Relaxed surfaces of Cu8Ge3 (C2/m)

Miller indices refer to the conventional cell with roughly a = 8.2 Å, b = 3.7 Å, c = 9.7 Å, beta = 104.0°. A slab's termination, or an adsorbate's site, needn't be the most stable one. Unless it was free, the lattice is the bulk crystal's, which may come from another functional.

A (113) slab (32 Cu and 12 Ge atoms), relaxed in r2SCAN:
44
Lattice="4.4689 0 0 -1.995 14.3384 0 0 0 20.7869" pbc="T T F"
Ge 3.061 5.182 7.049
Ge -1.38 10.386 6.963
Ge 1.029 14.311 7.099
Cu 0.775 1.245 7.249
Cu 3.032 2.562 7.174
Cu 0.794 3.879 7.225
Cu 0.805 6.444 7.15
Cu 3.079 7.797 7.161
Cu 0.819 9.118 7.167
Cu 0.925 11.692 7.174
Cu -1.271 12.995 7.242
Ge 1.526 7.77 9.161
Cu 3.725 1.243 9.337
Ge 1.516 2.576 9.279
Cu 3.738 3.906 9.298
Cu 1.548 5.198 9.329
Cu -0.717 6.476 9.299
Cu -0.632 9.108 9.346
Cu 1.679 10.4 9.312
Cu 1.711 13.022 9.329
Ge -0.518 11.683 9.375
Cu -0.492 14.296 9.358
Cu 2.25 1.314 11.45
Cu 0.003 2.599 11.429
Ge 0.029 5.212 11.412
Cu 0.143 7.787 11.441
Cu 2.269 3.873 11.458
Cu 2.301 6.495 11.475
Cu 0.228 10.419 11.488
Cu 2.432 11.697 11.458
Cu 0.242 12.989 11.489
Ge 2.464 14.319 11.508
Ge 2.454 9.124 11.626
Cu 0.731 1.312 13.537
Cu 0.782 3.9 13.545
Cu 3.055 5.203 13.613
Cu 3.161 7.777 13.62
Cu 0.901 9.098 13.626
Cu -1.294 10.451 13.637
Cu -1.283 13.016 13.562
Cu 0.948 14.333 13.613
Ge 2.951 2.584 13.688
Ge 0.919 11.713 13.738
Ge 0.891 6.509 13.824

A (113) slab with F added as an adsorbate (64 Cu, 1 F and 24 Ge atoms), relaxed in r2SCAN with the first 44 atoms held:
89
Lattice="8.9379 0 0 -1.995 14.3384 0 0 0 20.7869" pbc="T T F"
Ge -1.38 10.386 5.713
Ge 3.089 10.386 5.713
Ge 3.061 5.182 5.799
Ge 7.53 5.182 5.799
Ge 1.029 14.311 5.849
Ge 5.498 14.311 5.849
Cu 3.032 2.562 5.924
Cu 7.501 2.562 5.924
Cu 0.805 6.444 5.9
Cu 5.274 6.444 5.9
Cu 3.079 7.797 5.911
Cu 7.548 7.797 5.911
Cu 0.819 9.118 5.917
Cu 5.287 9.118 5.917
Cu 0.925 11.692 5.924
Cu 5.394 11.692 5.924
Cu 0.775 1.245 5.999
Cu 5.244 1.245 5.999
Cu 0.794 3.879 5.975
Cu 5.263 3.879 5.975
Cu -1.271 12.995 5.992
Cu 3.198 12.995 5.992
Ge 1.526 7.77 7.911
Ge 5.995 7.77 7.911
Ge 1.516 2.576 8.029
Ge 5.985 2.576 8.029
Cu 3.738 3.906 8.048
Cu 8.207 3.906 8.048
Cu -0.717 6.476 8.049
Cu 3.752 6.476 8.049
Cu 3.725 1.243 8.087
Cu 8.194 1.243 8.087
Cu 1.548 5.198 8.079
Cu 6.016 5.198 8.079
Cu -0.632 9.108 8.096
Cu 3.837 9.108 8.096
Cu 1.679 10.4 8.062
Cu 6.148 10.4 8.062
Ge -0.518 11.683 8.125
Ge 3.951 11.683 8.125
Cu 1.711 13.022 8.079
Cu 6.18 13.022 8.079
Cu -0.492 14.296 8.108
Cu 3.977 14.296 8.108
Cu 4.605 7.8 10.143
Cu 2.242 1.311 10.195
Cu 6.711 1.32 10.196
Cu -0.005 2.605 10.171
Cu 4.467 2.609 10.175
Cu 2.272 3.878 10.204
Cu 6.731 3.893 10.211
Ge 0.037 5.211 10.168
Ge 4.505 5.225 10.173
Cu 2.318 6.497 10.235
Cu 6.782 6.496 10.178
Cu 0.14 7.776 10.205
Cu 0.207 10.398 10.241
Cu 2.42 11.684 10.206
Cu 6.889 11.675 10.205
Cu 0.232 12.977 10.235
Cu 4.704 12.983 10.233
Cu 4.689 10.407 10.253
Ge 2.459 14.314 10.253
Ge 6.928 14.315 10.254
Ge 2.449 9.111 10.393
Ge 6.893 9.076 10.407
Cu 0.716 1.321 12.273
Cu 5.184 1.327 12.274
Cu 0.777 3.906 12.281
Cu 5.249 3.943 12.299
Cu -1.3 13.009 12.304
Cu 3.168 13.006 12.303
Cu 0.933 14.334 12.347
Cu 5.398 14.334 12.347
Ge 2.949 2.594 12.421
Ge 7.405 2.591 12.421
Cu 3.074 5.215 12.374
Cu 7.482 5.213 12.368
Cu 3.183 7.745 12.377
Cu 7.576 7.734 12.394
Cu 5.347 9.035 12.395
Cu 0.871 9.075 12.367
Cu -1.319 10.442 12.38
Cu 3.167 10.436 12.39
Ge 0.9 11.709 12.475
Ge 5.367 11.713 12.477
Ge 0.87 6.497 12.578
Ge 5.336 6.48 13.098
F 5.375 6.466 14.87

A (113) slab with F added as an adsorbate (64 Cu, 1 F and 24 Ge atoms), relaxed in r2SCAN with the first 44 atoms held:
89
Lattice="8.9379 0 0 -1.995 14.3384 0 0 0 20.7869" pbc="T T F"
Ge -1.38 10.386 5.713
Ge 3.089 10.386 5.713
Ge 3.061 5.182 5.799
Ge 7.53 5.182 5.799
Ge 1.029 14.311 5.849
Ge 5.498 14.311 5.849
Cu 3.032 2.562 5.924
Cu 7.501 2.562 5.924
Cu 0.805 6.444 5.9
Cu 5.274 6.444 5.9
Cu 3.079 7.797 5.911
Cu 7.548 7.797 5.911
Cu 0.819 9.118 5.917
Cu 5.287 9.118 5.917
Cu 0.925 11.692 5.924
Cu 5.394 11.692 5.924
Cu 0.775 1.245 5.999
Cu 5.244 1.245 5.999
Cu 0.794 3.879 5.975
Cu 5.263 3.879 5.975
Cu -1.271 12.995 5.992
Cu 3.198 12.995 5.992
Ge 1.526 7.77 7.911
Ge 5.995 7.77 7.911
Ge 1.516 2.576 8.029
Ge 5.985 2.576 8.029
Cu 3.738 3.906 8.048
Cu 8.207 3.906 8.048
Cu -0.717 6.476 8.049
Cu 3.752 6.476 8.049
Cu 3.725 1.243 8.087
Cu 8.194 1.243 8.087
Cu 1.548 5.198 8.079
Cu 6.016 5.198 8.079
Cu -0.632 9.108 8.096
Cu 3.837 9.108 8.096
Cu 1.679 10.4 8.062
Cu 6.148 10.4 8.062
Ge -0.518 11.683 8.125
Ge 3.951 11.683 8.125
Cu 1.711 13.022 8.079
Cu 6.18 13.022 8.079
Cu -0.492 14.296 8.108
Cu 3.977 14.296 8.108
Ge 0.024 5.194 10.133
Ge 4.504 5.205 10.146
Cu 2.242 1.318 10.191
Cu 6.71 1.304 10.194
Cu -0.006 2.59 10.158
Cu 4.464 2.601 10.17
Cu 2.265 3.872 10.192
Cu 6.731 3.861 10.195
Cu 2.283 6.489 10.201
Cu 6.761 6.489 10.239
Cu 4.575 7.774 10.17
Cu 4.663 10.42 10.227
Cu 2.419 11.704 10.192
Cu 6.892 11.698 10.219
Cu 0.238 13.003 10.207
Cu 4.706 12.992 10.227
Ge 2.461 14.321 10.243
Ge 6.926 14.314 10.241
Cu 0.108 7.798 10.279
Cu 0.204 10.423 10.324
Ge 2.409 9.122 10.42
Ge 6.922 9.146 10.383
Cu 2.949 0.043 12.35
Cu 0.716 1.318 12.274
Cu 5.197 1.328 12.28
Cu 0.784 3.859 12.277
Cu 5.251 3.887 12.29
Cu 3.05 5.156 12.347
Cu 5.237 9.07 12.284
Cu -1.274 13.073 12.303
Cu 3.177 13.054 12.309
Cu 7.409 0.002 12.356
Ge 2.947 2.585 12.429
Ge 7.418 2.565 12.428
Cu 7.512 5.131 12.359
Cu 7.48 7.627 12.414
Cu 3.097 7.722 12.376
Cu 3.125 10.484 12.399
Ge 0.929 11.837 12.448
Ge 0.869 6.414 12.504
Cu 0.959 9.114 12.456
Cu -1.438 10.596 12.455
Ge 5.315 11.764 12.469
Ge 5.278 6.453 12.584
F -0.719 9.11 13.669

A (113) slab (64 Cu and 24 Ge atoms), relaxed in r2SCAN with the first 44 atoms held:
88
Lattice="8.9379 0 0 -1.995 14.3384 0 0 0 20.7869" pbc="T T F"
Ge -1.38 10.386 5.713
Ge 3.089 10.386 5.713
Ge 3.061 5.182 5.799
Ge 7.53 5.182 5.799
Ge 1.029 14.311 5.849
Ge 5.498 14.311 5.849
Cu 3.032 2.562 5.924
Cu 7.501 2.562 5.924
Cu 0.805 6.444 5.9
Cu 5.274 6.444 5.9
Cu 3.079 7.797 5.911
Cu 7.548 7.797 5.911
Cu 0.819 9.118 5.917
Cu 5.287 9.118 5.917
Cu 0.925 11.692 5.924
Cu 5.394 11.692 5.924
Cu 0.775 1.245 5.999
Cu 5.244 1.245 5.999
Cu 0.794 3.879 5.975
Cu 5.263 3.879 5.975
Cu -1.271 12.995 5.992
Cu 3.198 12.995 5.992
Ge 1.526 7.77 7.911
Ge 5.995 7.77 7.911
Ge 1.516 2.576 8.029
Ge 5.985 2.576 8.029
Cu 3.738 3.906 8.048
Cu 8.207 3.906 8.048
Cu -0.717 6.476 8.049
Cu 3.752 6.476 8.049
Cu 3.725 1.243 8.087
Cu 8.194 1.243 8.087
Cu 1.548 5.198 8.079
Cu 6.016 5.198 8.079
Cu -0.632 9.108 8.096
Cu 3.837 9.108 8.096
Cu 1.679 10.4 8.062
Cu 6.148 10.4 8.062
Ge -0.518 11.683 8.125
Ge 3.951 11.683 8.125
Cu 1.711 13.022 8.079
Cu 6.18 13.022 8.079
Cu -0.492 14.296 8.108
Cu 3.977 14.296 8.108
Cu 2.241 1.305 10.199
Cu 6.709 1.306 10.199
Cu -0.007 2.597 10.173
Cu 4.461 2.598 10.174
Cu 2.26 3.869 10.204
Cu 6.731 3.869 10.204
Ge 0.029 5.205 10.156
Ge 4.496 5.204 10.157
Cu 2.297 6.491 10.221
Cu 6.766 6.49 10.213
Cu 0.138 7.784 10.192
Cu 4.607 7.783 10.189
Cu 0.221 10.416 10.243
Cu 4.69 10.416 10.243
Cu 2.423 11.698 10.204
Cu 6.892 11.698 10.204
Cu 0.235 12.987 10.234
Cu 4.704 12.988 10.234
Ge 2.463 14.313 10.255
Ge 6.931 14.313 10.255
Ge 2.448 9.127 10.375
Ge 6.917 9.127 10.378
Cu 0.711 1.318 12.283
Cu 5.18 1.318 12.284
Cu 0.774 3.897 12.296
Cu 5.245 3.899 12.295
Cu -1.298 13.016 12.315
Cu 3.171 13.014 12.315
Ge 2.94 2.583 12.425
Ge 7.41 2.582 12.425
Cu 3.045 5.198 12.357
Cu 7.512 5.198 12.356
Cu 3.134 7.767 12.361
Cu 7.602 7.766 12.363
Cu 0.875 9.089 12.367
Cu 5.344 9.088 12.368
Cu -1.315 10.452 12.385
Cu 3.153 10.451 12.383
Cu 0.933 14.335 12.358
Cu 5.401 14.335 12.357
Ge 0.898 11.726 12.476
Ge 5.367 11.726 12.476
Ge 0.866 6.5 12.572
Ge 5.336 6.5 12.56

A (113) slab (40 Cu and 15 Ge atoms), relaxed in r2SCAN:
55
Lattice="4.4689 0 0 -1.995 14.3384 0 0 0 22.9449" pbc="T T F"
Ge 3.057 5.181 7.033
Ge -1.365 10.383 6.968
Cu 3.089 7.802 7.145
Ge 1.027 14.313 7.105
Cu 0.767 1.263 7.239
Cu 3.03 2.569 7.186
Cu 0.795 3.897 7.214
Cu 0.805 6.461 7.152
Cu 0.84 9.137 7.165
Cu 0.945 11.713 7.21
Cu -1.273 13.002 7.24
Ge 1.532 7.784 9.156
Cu 3.73 1.255 9.347
Ge 1.516 2.595 9.272
Cu 3.741 3.907 9.29
Cu 1.56 5.212 9.319
Cu -0.713 6.488 9.293
Cu -0.628 9.111 9.314
Cu -0.481 14.305 9.316
Cu 1.693 10.416 9.359
Ge -0.505 11.692 9.374
Cu 1.729 13.03 9.37
Cu 2.231 1.307 11.445
Cu 0.012 2.606 11.435
Cu 2.256 3.911 11.449
Ge 0.027 5.195 11.378
Cu 0.138 7.822 11.443
Ge 0 0 11.472
Cu 2.336 6.516 11.502
Cu 0.218 10.428 11.496
Cu 2.461 11.732 11.509
Cu 0.243 13.032 11.5
Ge 2.447 9.143 11.567
Cu 2.955 0.034 13.629
Cu 0.745 1.309 13.575
Ge 2.979 2.647 13.57
Cu 0.781 3.923 13.586
Cu 3.102 5.228 13.631
Cu 0.914 9.126 13.626
Cu -1.256 13.084 13.598
Cu 3.186 7.851 13.652
Cu -1.267 10.431 13.655
Ge 0.958 11.743 13.673
Ge 0.942 6.554 13.789
Cu 3.747 1.336 15.705
Cu 1.529 2.625 15.735
Cu 1.679 10.441 15.731
Cu 1.707 13.075 15.706
Ge 1.447 0.026 15.839
Cu 1.634 5.201 15.78
Cu -0.615 6.536 15.8
Cu 1.669 7.878 15.793
Cu -0.556 11.769 15.759
Ge -0.583 9.158 15.912
Ge 3.839 3.955 15.977

A (31-2) slab (40 Cu and 15 Ge atoms), relaxed in r2SCAN:
55
Lattice="6.8478 0 0 -0.3832 9.5978 0 0 0 22.6309" pbc="T T F"
Ge 3.883 0.59 6.978
Ge -0.041 3.921 6.98
Ge 0.558 6.86 7.037
Cu 6.276 1.395 7.138
Cu 1.944 2.335 7.077
Cu 4.365 3.18 7.103
Cu 4.925 5.821 7.146
Cu 2.978 7.567 7.144
Cu 5.429 8.454 7.098
Cu 1.049 9.364 7.141
Cu 2.329 4.965 7.157
Ge 3.848 4.567 9.119
Ge 0.926 1.173 9.167
Cu 3.389 1.985 9.199
Cu 5.836 2.911 9.209
Cu 1.408 3.731 9.21
Cu 6.418 5.497 9.172
Cu 1.941 6.448 9.238
Ge 4.475 7.349 9.206
Cu 2.516 9.039 9.194
Cu 5.312 0.31 9.253
Cu 0.06 8.166 9.256
Cu 6.789 0.022 11.338
Cu 2.404 0.906 11.302
Ge 4.85 1.751 11.315
Cu 0.448 2.595 11.329
Cu 2.911 3.479 11.293
Cu 5.337 4.364 11.267
Ge 0.924 5.137 11.29
Cu 3.427 6.111 11.312
Cu 5.89 6.988 11.319
Ge 1.545 7.962 11.341
Cu 3.98 8.734 11.364
Cu 3.864 0.59 13.422
Cu 6.311 1.516 13.432
Cu 4.389 3.191 13.378
Cu -0.047 4.06 13.436
Cu 2.41 4.933 13.375
Ge 4.842 5.75 13.425
Cu 0.528 6.651 13.393
Cu 1.061 9.368 13.42
Ge 1.927 2.328 13.464
Cu 2.898 7.602 13.459
Ge 5.469 8.532 13.512
Cu 5.335 0.321 15.528
Cu 3.425 2.106 15.493
Cu 1.42 3.735 15.49
Cu 3.888 4.644 15.533
Cu 6.339 5.532 15.487
Cu 4.392 7.277 15.485
Cu 0.141 8.134 15.474
Cu 0.909 1.166 15.554
Ge 1.911 6.239 15.594
Ge 5.817 2.912 15.653
Ge 2.51 9.178 15.651

A (112) slab (32 Cu and 12 Ge atoms), relaxed in r2SCAN with the first 18 atoms held:
44
Lattice="4.4689 0 0 0.968 11.9778 0 0 0 24.2418" pbc="T T F"
Cu 3.74 0.853 10.162
Cu 2.453 11.543 10.393
Cu 4.695 10.26 10.645
Ge 2.457 9.022 10.927
Cu 4.607 7.699 11.092
Cu 2.335 6.405 11.307
Ge 4.486 5.082 11.472
Cu 2.248 3.843 11.754
Cu 4.49 2.561 12.005
Cu 2.235 1.273 12.236
Ge 0 0 12.491
Cu 3.202 10.704 12.745
Cu 0.947 9.417 12.977
Cu 3.189 8.135 13.228
Ge 0.951 6.896 13.51
Cu 3.101 5.573 13.675
Cu 0.829 4.279 13.89
Ge 2.98 2.956 14.055
Ge 2.997 4.088 7.273
Cu 0.756 5.256 7.314
Cu 0.75 2.847 7.605
Cu 2.99 1.63 7.823
Cu 0.734 0.367 8.101
Ge 3.945 11.104 8.196
Cu 1.633 9.848 8.546
Ge 1.496 7.309 8.709
Cu 3.827 8.601 8.764
Cu 3.682 6.05 9.074
Cu 1.561 4.74 9.517
Cu 3.759 3.447 9.653
Ge 1.529 2.136 9.868
Cu 0.683 1.681 14.347
Cu 2.8 0.4 14.614
Cu 1.476 11.099 14.676
Cu 1.96 8.544 15.322
Cu 4.019 7.165 15.562
Cu 1.751 5.944 15.769
Ge 4.412 9.495 16.13
Cu 1.58 3.456 16.194
Ge 3.916 4.759 16.221
Cu 3.774 2.263 16.433
Ge 1.47 1.03 16.811
Cu 2.421 10.583 16.798
Cu 4.684 11.801 16.843

A (111) slab (32 Cu and 12 Ge atoms), relaxed in r2SCAN:
44
Lattice="4.4689 0 0 -0.5381 10.185 0 0 0 27.0912" pbc="T T F"
Cu 0.635 8.8 7.768
Cu 2.868 7.654 7.929
Ge 0.701 6.437 8.078
Ge 3.169 10.162 8.173
Cu 1.518 0.815 8.745
Cu 2.963 5.342 8.743
Cu 0.717 4.318 9.285
Ge 2.879 2.978 9.428
Cu 1.818 8.863 9.853
Cu 4.032 7.737 10.114
Cu 0.607 2.187 10.457
Cu 1.675 6.504 10.628
Cu 2.939 0.94 10.848
Ge 3.86 5.428 11.272
Cu 0.126 9.963 11.323
Cu 1.547 4.25 11.795
Ge 2.49 8.785 12.11
Cu 3.714 3.075 12.315
Cu 0.219 7.604 12.558
Ge 1.465 1.834 12.768
Cu 2.416 6.42 13.144
Cu 3.707 0.717 13.351
Cu 0.175 5.264 13.74
Cu 0.928 9.746 13.948
Ge 2.417 4.148 14.323
Cu 3.124 8.562 14.533
Cu 0.168 2.906 14.777
Ge 0.853 7.381 14.982
Cu 2.335 1.732 15.297
Ge 0.021 0.553 15.819
Cu 3.218 6.204 15.769
Cu 0.943 5.041 16.243
Cu 1.669 9.662 16.463
Cu 3.274 3.794 16.634
Cu 3.781 8.43 16.977
Cu 1.525 7.303 17.238
Ge 1.003 3.003 17.663
Cu 3.165 1.663 17.806
Cu 0.919 0.64 18.348
Cu 2.363 5.167 18.346
Ge 0.175 6.005 18.918
Ge 2.643 9.73 19.014
Cu 0.476 8.512 19.162
Cu 2.708 7.366 19.323
